Relaxed structures from a DFT study of the Si vacancy on Si/Zr-terminated C49 ZrSi2(001)

They can include metastable forms and reference structures, such as a clean host or a free molecule. Learned potentials proposed many of the starting structures, and made any amorphous part.

A slab (Si59Zr30), relaxed in r2SCAN with the first 45 atoms held:
89
Lattice="9.2195 7.4329 0 -9.2195 7.4329 0 0 0 24" pbc="T T F"
Zr 0 1.574 6.5
Si -1.844 3.713 6.5
Si 1.844 3.713 6.5
Si -7.376 6.665 6.5
Si -3.688 6.665 6.5
Si 0 6.665 6.5
Si 3.688 6.665 6.5
Si 7.376 6.665 6.5
Zr -5.532 9.007 6.5
Zr -1.844 9.007 6.5
Zr 1.844 9.007 6.5
Zr 5.532 9.007 6.5
Si -3.688 11.146 6.5
Si 0 11.146 6.5
Si 3.688 11.146 6.5
Si -3.688 3.72 8.333
Si 0 3.72 8.333
Si 3.688 3.72 8.333
Zr -5.532 5.859 8.333
Zr -1.844 5.859 8.333
Zr 1.844 5.859 8.333
Zr 5.532 5.859 8.333
Si -7.376 8.201 8.333
Si -3.688 8.201 8.333
Si 0 8.201 8.333
Si 3.688 8.201 8.333
Si 7.376 8.201 8.333
Si -1.844 11.153 8.333
Si 1.844 11.153 8.333
Zr 0 13.291 8.333
Zr 0 1.574 10.166
Si -1.844 3.713 10.166
Si 1.844 3.713 10.166
Si -7.376 6.665 10.166
Si -3.688 6.665 10.166
Si 0 6.665 10.166
Si 3.688 6.665 10.166
Si 7.376 6.665 10.166
Zr -5.532 9.007 10.166
Zr -1.844 9.007 10.166
Zr 1.844 9.007 10.166
Zr 5.532 9.007 10.166
Si -3.688 11.146 10.166
Si 0 11.146 10.166
Si 3.688 11.146 10.166
Si -3.688 3.707 11.992
Si -0.009 3.705 11.984
Si 3.681 3.707 11.98
Zr -5.518 5.874 12.014
Zr -1.857 5.874 12.014
Zr 1.843 5.872 11.996
Zr 5.532 5.87 12
Si -7.383 8.196 12.011
Si -3.688 8.176 12.036
Si 0.007 8.196 12.011
Si 3.689 8.201 12.024
Si 7.375 8.201 12.024
Si -1.837 11.14 11.981
Si 1.853 11.138 11.984
Zr 0.001 13.305 11.996
Si -7.375 6.659 13.821
Si 0 6.659 13.821
Si 3.687 6.66 13.831
Si 7.376 6.66 13.831
Zr 0.014 1.516 13.92
Si -1.838 3.702 13.89
Si 1.846 3.714 13.898
Zr 1.83 8.949 13.92
Zr 5.532 8.947 13.92
Zr -5.559 8.979 13.872
Zr -1.816 8.979 13.872
Si -0.002 11.147 13.898
Si 3.682 11.135 13.89
Si -3.688 6.838 13.986
Si -3.687 11.126 13.955
Si -3.688 3.798 15.534
Si 0.002 3.769 15.537
Si 1.842 11.202 15.537
Si 3.666 3.779 15.552
Zr -5.584 5.827 15.555
Zr -1.791 5.827 15.556
Zr 1.842 5.902 15.589
Zr 5.532 5.897 15.604
Si -1.822 11.212 15.552
Zr 0.002 13.335 15.588
Si -7.295 7.951 15.788
Si -0.08 7.951 15.788
Si 3.681 7.95 15.794
Si 7.382 7.95 15.794

A slab (Si59Zr30), relaxed in r2SCAN with the first 45 atoms held:
89
Lattice="9.2195 7.4329 0 -9.2195 7.4329 0 0 0 24" pbc="T T F"
Zr 0 1.574 6.5
Si -1.844 3.713 6.5
Si 1.844 3.713 6.5
Si -7.376 6.665 6.5
Si -3.688 6.665 6.5
Si 0 6.665 6.5
Si 3.688 6.665 6.5
Si 7.376 6.665 6.5
Zr -5.532 9.007 6.5
Zr -1.844 9.007 6.5
Zr 1.844 9.007 6.5
Zr 5.532 9.007 6.5
Si -3.688 11.146 6.5
Si 0 11.146 6.5
Si 3.688 11.146 6.5
Si -3.688 3.72 8.333
Si 0 3.72 8.333
Si 3.688 3.72 8.333
Zr -5.532 5.859 8.333
Zr -1.844 5.859 8.333
Zr 1.844 5.859 8.333
Zr 5.532 5.859 8.333
Si -7.376 8.201 8.333
Si -3.688 8.201 8.333
Si 0 8.201 8.333
Si 3.688 8.201 8.333
Si 7.376 8.201 8.333
Si -1.844 11.153 8.333
Si 1.844 11.153 8.333
Zr 0 13.291 8.333
Zr 0 1.574 10.166
Si -1.844 3.713 10.166
Si 1.844 3.713 10.166
Si -7.376 6.665 10.166
Si -3.688 6.665 10.166
Si 0 6.665 10.166
Si 3.688 6.665 10.166
Si 7.376 6.665 10.166
Zr -5.532 9.007 10.166
Zr -1.844 9.007 10.166
Zr 1.844 9.007 10.166
Zr 5.532 9.007 10.166
Si -3.688 11.146 10.166
Si 0 11.146 10.166
Si 3.688 11.146 10.166
Si -3.688 3.698 11.991
Si 0 3.698 11.991
Si 3.72 3.704 12.029
Zr -5.521 5.862 11.994
Zr -1.844 5.863 11.993
Zr 1.833 5.861 11.994
Zr 5.532 5.866 12.003
Si -7.373 8.213 12.014
Si -3.68 8.21 12.021
Si -0.008 8.21 12.021
Si 3.685 8.213 12.014
Si 7.376 8.171 12.036
Si -1.844 11.137 12.022
Si 1.812 11.136 12.029
Zr 0 13.299 12.003
Si -7.345 6.677 13.814
Si -3.674 6.664 13.822
Si -0.013 6.663 13.822
Si 3.657 6.676 13.814
Zr -0.007 1.501 13.914
Si -1.844 3.694 13.909
Si 1.821 3.701 13.893
Si 7.376 6.604 13.853
Zr -5.532 8.95 13.923
Zr 1.845 8.95 13.923
Zr 5.539 8.934 13.914
Zr -1.844 8.963 13.899
Si 3.711 11.135 13.893
Si -3.693 11.156 13.886
Si 0.006 11.156 13.886
Si 3.677 3.792 15.518
Si 1.855 11.225 15.518
Si -3.682 3.762 15.552
Si -0.006 3.762 15.552
Zr -5.508 5.876 15.585
Zr -1.844 5.874 15.593
Zr 1.82 5.876 15.585
Zr 5.422 5.911 15.572
Zr 0.11 13.343 15.573
Si -7.362 7.95 15.792
Si -3.683 7.925 15.795
Si -0.004 7.924 15.795
Si 3.674 7.95 15.791
Si 7.376 7.861 15.821

A slab (Si59Zr30), relaxed in r2SCAN with the first 45 atoms held:
89
Lattice="9.2195 7.4329 0 -9.2195 7.4329 0 0 0 24" pbc="T T F"
Zr 0 1.574 6.5
Si -1.844 3.713 6.5
Si 1.844 3.713 6.5
Si -7.376 6.665 6.5
Si -3.688 6.665 6.5
Si 0 6.665 6.5
Si 3.688 6.665 6.5
Si 7.376 6.665 6.5
Zr -5.532 9.007 6.5
Zr -1.844 9.007 6.5
Zr 1.844 9.007 6.5
Zr 5.532 9.007 6.5
Si -3.688 11.146 6.5
Si 0 11.146 6.5
Si 3.688 11.146 6.5
Si -3.688 3.72 8.333
Si 0 3.72 8.333
Si 3.688 3.72 8.333
Zr -5.532 5.859 8.333
Zr -1.844 5.859 8.333
Zr 1.844 5.859 8.333
Zr 5.532 5.859 8.333
Si -7.376 8.201 8.333
Si -3.688 8.201 8.333
Si 0 8.201 8.333
Si 3.688 8.201 8.333
Si 7.376 8.201 8.333
Si -1.844 11.153 8.333
Si 1.844 11.153 8.333
Zr 0 13.291 8.333
Zr 0 1.574 10.166
Si -1.844 3.713 10.166
Si 1.844 3.713 10.166
Si -7.376 6.665 10.166
Si -3.688 6.665 10.166
Si 0 6.665 10.166
Si 3.688 6.665 10.166
Si 7.376 6.665 10.166
Zr -5.532 9.007 10.166
Zr -1.844 9.007 10.166
Zr 1.844 9.007 10.166
Zr 5.532 9.007 10.166
Si -3.688 11.146 10.166
Si 0 11.146 10.166
Si 3.688 11.146 10.166
Si -3.704 3.698 12.033
Si 0 3.698 12.004
Si 3.704 3.699 12.033
Zr -5.523 5.866 11.996
Zr -1.832 5.873 11.995
Zr 1.831 5.874 11.996
Zr 5.524 5.867 11.997
Si -7.381 8.187 12.031
Si -3.694 8.226 12.01
Si 0 8.238 12.019
Si 3.694 8.225 12.01
Si 7.381 8.187 12.031
Si -1.871 11.13 12.013
Si 1.87 11.13 12.014
Zr 0 13.29 12.009
Si -0.001 11.127 13.636
Si -7.352 6.631 13.833
Si 7.353 6.631 13.833
Si -3.651 6.688 13.807
Si 3.651 6.687 13.807
Si 0 6.752 13.846
Zr 0.001 1.482 13.935
Si -1.816 3.708 13.906
Si 1.817 3.709 13.906
Zr -5.552 8.935 13.941
Zr 5.553 8.934 13.941
Zr -1.873 8.985 13.898
Zr 1.872 8.985 13.899
Si -3.738 11.151 13.873
Si 3.738 11.15 13.874
Si -3.664 3.777 15.534
Si 3.664 3.779 15.534
Zr 0.001 13.197 15.522
Si 0 3.772 15.56
Zr -5.401 5.897 15.565
Zr -1.817 5.89 15.572
Zr 1.816 5.891 15.572
Zr 5.403 5.897 15.565
Si -7.394 7.802 15.84
Si 7.396 7.803 15.839
Si -3.673 7.94 15.796
Si 3.673 7.94 15.796
Si 0 10.429 15.841
Si -0.002 8.028 15.876

A slab (Si59Zr30), relaxed in r2SCAN with the first 45 atoms held:
89
Lattice="9.2195 7.4329 0 -9.2195 7.4329 0 0 0 24" pbc="T T F"
Zr 0 1.574 6.5
Si -1.844 3.713 6.5
Si 1.844 3.713 6.5
Si -7.376 6.665 6.5
Si -3.688 6.665 6.5
Si 0 6.665 6.5
Si 3.688 6.665 6.5
Si 7.376 6.665 6.5
Zr -5.532 9.007 6.5
Zr -1.844 9.007 6.5
Zr 1.844 9.007 6.5
Zr 5.532 9.007 6.5
Si -3.688 11.146 6.5
Si 0 11.146 6.5
Si 3.688 11.146 6.5
Si -3.688 3.72 8.333
Si 0 3.72 8.333
Si 3.688 3.72 8.333
Zr -5.532 5.859 8.333
Zr -1.844 5.859 8.333
Zr 1.844 5.859 8.333
Zr 5.532 5.859 8.333
Si -7.376 8.201 8.333
Si -3.688 8.201 8.333
Si 0 8.201 8.333
Si 3.688 8.201 8.333
Si 7.376 8.201 8.333
Si -1.844 11.153 8.333
Si 1.844 11.153 8.333
Zr 0 13.291 8.333
Zr 0 1.574 10.166
Si -1.844 3.713 10.166
Si 1.844 3.713 10.166
Si -7.376 6.665 10.166
Si -3.688 6.665 10.166
Si 0 6.665 10.166
Si 3.688 6.665 10.166
Si 7.376 6.665 10.166
Zr -5.532 9.007 10.166
Zr -1.844 9.007 10.166
Zr 1.844 9.007 10.166
Zr 5.532 9.007 10.166
Si -3.688 11.146 10.166
Si 0 11.146 10.166
Si 3.688 11.146 10.166
Si -3.683 3.694 12.003
Si -0.015 3.696 11.992
Si 3.67 3.701 11.999
Zr -5.5 5.868 12.011
Zr -1.858 5.873 12.015
Zr 1.835 5.862 11.999
Zr 5.526 5.894 11.992
Si -7.367 8.222 12.008
Si -3.68 8.183 12.046
Si -0.006 8.215 12.013
Si 3.682 8.222 12.014
Si 7.382 8.181 12.034
Si -1.827 11.141 12.006
Si 1.826 11.134 12.029
Zr 0.008 13.303 11.999
Si -3.705 11.228 13.661
Si 7.386 6.61 13.848
Si -7.329 6.681 13.8
Si -0.026 6.692 13.82
Si 3.661 6.68 13.811
Zr 0.01 1.488 13.925
Si -1.838 3.682 13.894
Si 1.818 3.692 13.86
Zr 1.841 8.934 13.929
Zr 5.542 8.926 13.92
Zr -5.529 8.997 13.908
Zr -1.857 9.025 13.924
Si 0.039 11.148 13.876
Si 3.712 11.125 13.888
Si -3.673 6.811 13.972
Si 0.013 3.745 15.544
Si -3.678 3.764 15.545
Zr -5.547 5.816 15.543
Si 1.862 11.202 15.52
Si 3.538 3.804 15.649
Zr -1.793 5.806 15.552
Zr 1.807 5.896 15.575
Zr 5.441 5.865 15.576
Zr 0.122 13.337 15.554
Si 7.374 7.837 15.829
Si -7.289 7.936 15.792
Si -0.103 7.94 15.807
Si 3.674 7.931 15.791
Si -3.484 10.405 15.823

A slab (Si59Zr30), relaxed in r2SCAN with the first 45 atoms held:
89
Lattice="9.2195 7.4329 0 -9.2195 7.4329 0 0 0 24" pbc="T T F"
Zr 0 1.574 6.5
Si -1.844 3.713 6.5
Si 1.844 3.713 6.5
Si -7.376 6.665 6.5
Si -3.688 6.665 6.5
Si 0 6.665 6.5
Si 3.688 6.665 6.5
Si 7.376 6.665 6.5
Zr -5.532 9.007 6.5
Zr -1.844 9.007 6.5
Zr 1.844 9.007 6.5
Zr 5.532 9.007 6.5
Si -3.688 11.146 6.5
Si 0 11.146 6.5
Si 3.688 11.146 6.5
Si -3.688 3.72 8.333
Si 0 3.72 8.333
Si 3.688 3.72 8.333
Zr -5.532 5.859 8.333
Zr -1.844 5.859 8.333
Zr 1.844 5.859 8.333
Zr 5.532 5.859 8.333
Si -7.376 8.201 8.333
Si -3.688 8.201 8.333
Si 0 8.201 8.333
Si 3.688 8.201 8.333
Si 7.376 8.201 8.333
Si -1.844 11.153 8.333
Si 1.844 11.153 8.333
Zr 0 13.291 8.333
Zr 0 1.574 10.166
Si -1.844 3.713 10.166
Si 1.844 3.713 10.166
Si -7.376 6.665 10.166
Si -3.688 6.665 10.166
Si 0 6.665 10.166
Si 3.688 6.665 10.166
Si 7.376 6.665 10.166
Zr -5.532 9.007 10.166
Zr -1.844 9.007 10.166
Zr 1.844 9.007 10.166
Zr 5.532 9.007 10.166
Si -3.688 11.146 10.166
Si 0 11.146 10.166
Si 3.688 11.146 10.166
Si -3.715 3.71 12.023
Si 0.005 3.707 11.996
Si 3.679 3.7 11.982
Zr -5.525 5.877 11.995
Zr -1.833 5.876 12.002
Zr 1.845 5.878 11.998
Zr 5.543 5.866 12.016
Si -7.373 8.17 12.021
Si -3.688 8.22 12.014
Si 0.005 8.219 12.026
Si 3.689 8.218 11.998
Si 7.376 8.185 12.037
Si -1.874 11.131 11.991
Si 1.861 11.143 12.004
Zr -0.019 13.308 12.014
Si -0.024 11.131 13.633
Si -7.368 6.6 13.836
Si -3.657 6.682 13.816
Si 0.017 6.698 13.846
Si 3.677 6.698 13.805
Si -3.734 11.126 13.832
Zr 0.039 1.525 13.886
Si -1.82 3.7 13.937
Si 1.837 3.701 13.896
Zr -5.567 8.925 13.922
Zr -1.857 8.963 13.93
Zr 1.87 8.991 13.888
Zr 5.504 8.982 13.885
Si 3.719 11.166 13.874
Si 7.368 6.848 13.989
Si 3.697 3.729 15.541
Si -3.687 3.787 15.533
Zr 5.442 5.822 15.538
Zr -0.028 13.138 15.498
Si 0.022 3.774 15.558
Zr -5.435 5.926 15.572
Zr -1.827 5.889 15.588
Zr 1.874 5.884 15.569
Si -2.113 11.189 15.69
Si -7.497 7.822 15.823
Si -3.688 7.973 15.795
Si 3.743 7.957 15.792
Si 0.047 7.931 15.892
Si 0.087 10.331 15.858
